Relaxed structures: NaBeP

One point defect at a time was put into NaBeP: Na-on-Be antisite; P-on-Be antisite; P vacancy. The perfect cell has 54 atoms. Its lattice was held, and the atoms relaxed.

A neutral Na-on-Be antisite in NaBeP (P63/mmc), 54-atom cell, spin-polarized, relaxed in r2SCAN:
{"group": "R3m", "cell": {"a": 11.034, "c": 26.209}, "sites": [["Be", "3a", 0, 0, 0.36], ["Be", "3a", 0, 0, 0.6937], ["Be", "9b", 0.1104, 0.5552, 0.8578], ["Be", "9b", 0.1105, 0.221, 0.8628], ["Be", "9b", 0.1109, 0.5555, 0.1947], ["Be", "18c", 0.0005, 0.3367, 0.0262], ["Na", "3a", 0, 0, 0.0703], ["Na", "9b", 0.2055, 0.411, 0.7793], ["Na", "9b", 0.2126, 0.1063, 0.9484], ["Na", "9b", 0.2196, 0.1098, 0.276], ["Na", "9b", 0.2209, 0.1105, 0.4432], ["Na", "9b", 0.2219, 0.4438, 0.2767], ["Na", "9b", 0.222, 0.4439, 0.4443], ["P", "3a", 0, 0, 0.1864], ["P", "3a", 0, 0, 0.5273], ["P", "3a", 0, 0, 0.862], ["P", "9b", 0.0918, 0.5459, 0.6913], ["P", "9b", 0.1105, 0.2209, 0.6935], ["P", "9b", 0.1105, 0.221, 0.36], ["P", "18c", 0.0006, 0.3336, 0.5278]]}

A neutral Na-on-Be antisite in NaBeP (P63/mmc), 54-atom cell, spin-polarized, relaxed in PBEsol:
{"group": "R3m", "cell": {"a": 10.997, "c": 26.118}, "sites": [["Be", "3a", 0, 0, 0.0273], ["Be", "3a", 0, 0, 0.3608], ["Be", "9b", 0.1105, 0.5553, 0.5249], ["Be", "9b", 0.1105, 0.221, 0.5301], ["Be", "9b", 0.111, 0.5555, 0.8619], ["Be", "18c", 0.0003, 0.3366, 0.6933], ["Na", "3a", 0, 0, 0.7375], ["Na", "9b", 0.2048, 0.4096, 0.4465], ["Na", "9b", 0.2127, 0.1064, 0.6155], ["Na", "9b", 0.2192, 0.1096, 0.9431], ["Na", "9b", 0.2213, 0.1107, 0.1104], ["Na", "9b", 0.2219, 0.4437, 0.9438], ["Na", "9b", 0.222, 0.444, 0.1115], ["P", "3a", 0, 0, 0.1944], ["P", "3a", 0, 0, 0.5291], ["P", "3a", 0, 0, 0.8537], ["P", "9b", 0.0919, 0.546, 0.3582], ["P", "9b", 0.1104, 0.2208, 0.3605], ["P", "9b", 0.1105, 0.2209, 0.0272], ["P", "18c", 0.0006, 0.3336, 0.1951]]}

A neutral P-on-Be antisite in NaBeP (P63/mmc), 54-atom cell, relaxed in r2SCAN:
{"group": "R3m", "cell": {"a": 11.034, "c": 26.209}, "sites": [["Be", "3a", 0, 0, 0.3607], ["Be", "3a", 0, 0, 0.6957], ["Be", "9b", 0.111, 0.5555, 0.8618], ["Be", "9b", 0.111, 0.5555, 0.1948], ["Be", "9b", 0.1111, 0.5556, 0.5286], ["Be", "18c", 0.0038, 0.3358, 0.361], ["Na", "9b", 0.2186, 0.1093, 0.2762], ["Na", "9b", 0.2202, 0.1101, 0.4454], ["Na", "9b", 0.2205, 0.1102, 0.9442], ["Na", "9b", 0.2215, 0.1107, 0.6108], ["Na", "9b", 0.222, 0.4439, 0.781], ["Na", "9b", 0.2222, 0.4444, 0.4457], ["P", "3a", 0, 0, 0.0411], ["P", "3a", 0, 0, 0.1965], ["P", "3a", 0, 0, 0.5284], ["P", "3a", 0, 0, 0.8624], ["P", "9b", 0.0979, 0.549, 0.6908], ["P", "9b", 0.1105, 0.221, 0.3609], ["P", "9b", 0.1108, 0.2216, 0.6957], ["P", "18c", 0.0001, 0.3332, 0.5279]]}

A neutral P-on-Be antisite in NaBeP (P63/mmc), 54-atom cell, relaxed in PBEsol:
{"group": "R3m", "cell": {"a": 10.997, "c": 26.118}, "sites": [["Be", "3a", 0, 0, 0.0265], ["Be", "3a", 0, 0, 0.3617], ["Be", "9b", 0.1109, 0.5555, 0.5275], ["Be", "9b", 0.1111, 0.2222, 0.5279], ["Be", "9b", 0.1111, 0.5555, 0.8606], ["Be", "18c", 0.0036, 0.3358, 0.0268], ["Na", "9b", 0.2182, 0.1091, 0.9419], ["Na", "9b", 0.2203, 0.1102, 0.1112], ["Na", "9b", 0.221, 0.4421, 0.447], ["Na", "9b", 0.2214, 0.1107, 0.2767], ["Na", "9b", 0.2216, 0.1108, 0.6098], ["Na", "9b", 0.2222, 0.1111, 0.4449], ["P", "3a", 0, 0, 0.1942], ["P", "3a", 0, 0, 0.5285], ["P", "3a", 0, 0, 0.7075], ["P", "3a", 0, 0, 0.8617], ["P", "9b", 0.0985, 0.5492, 0.3565], ["P", "9b", 0.1104, 0.2209, 0.0268], ["P", "9b", 0.1107, 0.2215, 0.3617], ["P", "18c", 0.0001, 0.3331, 0.1938]]}

A neutral P vacancy in NaBeP (P63/mmc), 54-atom cell, relaxed in r2SCAN:
{"group": "R3m", "cell": {"a": 11.034, "c": 26.209}, "sites": [["Be", "3a", 0, 0, 0.0276], ["Be", "3a", 0, 0, 0.3607], ["Be", "3a", 0, 0, 0.6952], ["Be", "9b", 0.1108, 0.2216, 0.5278], ["Be", "9b", 0.1109, 0.2218, 0.1945], ["Be", "9b", 0.1111, 0.2222, 0.8611], ["Be", "18c", 0, 0.3334, 0.6944], ["Na", "9b", 0.2214, 0.1107, 0.6116], ["Na", "9b", 0.2214, 0.1107, 0.4439], ["Na", "9b", 0.2215, 0.443, 0.9448], ["Na", "9b", 0.2216, 0.4433, 0.7775], ["Na", "9b", 0.222, 0.444, 0.4435], ["Na", "9b", 0.2222, 0.4444, 0.6121], ["P", "3a", 0, 0, 0.1948], ["P", "3a", 0, 0, 0.5275], ["P", "9b", 0.1108, 0.5554, 0.3607], ["P", "9b", 0.1109, 0.5554, 0.6952], ["P", "9b", 0.1111, 0.2221, 0.3607], ["P", "18c", 0.0032, 0.3355, 0.5278]]}

A neutral P vacancy in NaBeP (P63/mmc), 54-atom cell, relaxed in PBEsol:
{"group": "R3m", "cell": {"a": 10.997, "c": 26.118}, "sites": [["Be", "3a", 0, 0, 0.0275], ["Be", "3a", 0, 0, 0.362], ["Be", "3a", 0, 0, 0.6942], ["Be", "9b", 0.1099, 0.2197, 0.5278], ["Be", "9b", 0.1109, 0.2217, 0.1944], ["Be", "9b", 0.1109, 0.2219, 0.8612], ["Be", "18c", 0.0001, 0.3333, 0.6944], ["Na", "9b", 0.2217, 0.4434, 0.6114], ["Na", "9b", 0.2218, 0.1109, 0.2783], ["Na", "9b", 0.2218, 0.1109, 0.1105], ["Na", "9b", 0.2218, 0.4436, 0.4443], ["Na", "9b", 0.2221, 0.4442, 0.1101], ["Na", "9b", 0.2221, 0.1111, 0.6121], ["P", "3a", 0, 0, 0.1942], ["P", "3a", 0, 0, 0.8615], ["P", "9b", 0.1108, 0.5554, 0.0274], ["P", "9b", 0.1108, 0.5554, 0.3617], ["P", "9b", 0.1111, 0.2221, 0.0275], ["P", "18c", 0.0034, 0.3359, 0.1944]]}
